Relaxed point defects in Hf3ZrC2 (R-3m)

Each is one defect in a periodic cell, named by the atoms that it adds and removes. Nearby atoms may have rearranged, and its site needn't be the most stable one. Unless it was free, the lattice is the bulk crystal's, which may come from another functional.

Sb in place of one C atom (C15Hf24SbZr8), relaxed in r2SCAN:
48
Lattice="0 7.6133 5.2797 6.5933 -3.8066 5.2797 6.5933 3.8066 -5.2797" pbc="T T T"
Hf 1.961 1.132 -1.381
Hf 11.226 1.132 -1.381
Hf 6.593 9.156 -1.381
Zr 6.593 3.807 -1.319
Hf 4.969 0.963 -1.216
Hf 8.218 0.963 -1.216
Hf 3.318 3.821 -1.216
Hf 9.868 3.821 -1.216
Hf 4.943 6.635 -1.216
Hf 8.244 6.635 -1.216
Sb 0 0 0
C 3.359 0 0
C 6.593 0 0
C 9.827 0 0
C 1.68 2.909 0
C 4.972 2.87 0.027
C 8.215 2.87 0.027
C 3.297 5.71 0
C 6.593 5.679 0.027
C 4.914 8.51 0
Hf 6.593 1.932 1.249
Hf 4.97 4.744 1.249
Hf 8.217 4.744 1.249
Zr 3.314 1.913 1.305
Zr 9.873 1.913 1.305
Zr 6.593 7.594 1.305
Zr 6.593 0.02 3.975
Hf 4.97 2.869 4.03
Hf 8.217 2.869 4.03
Zr 3.314 5.7 3.975
Hf 6.593 5.682 4.03
Zr 9.873 5.7 3.975
C 4.914 -0.897 5.28
C 3.297 1.903 5.28
C 6.593 1.934 5.253
C 1.68 4.704 5.28
C 4.972 4.743 5.253
C 8.215 4.743 5.253
Hf 4.943 0.978 6.496
Hf 8.244 0.978 6.496
Hf 3.318 3.792 6.496
Hf 9.868 3.792 6.496
Hf 4.969 6.65 6.496
Hf 8.218 6.65 6.496
Zr 6.593 3.807 6.599
Hf 6.593 -1.542 6.661
Hf 1.961 6.481 6.661
Hf 11.226 6.481 6.661
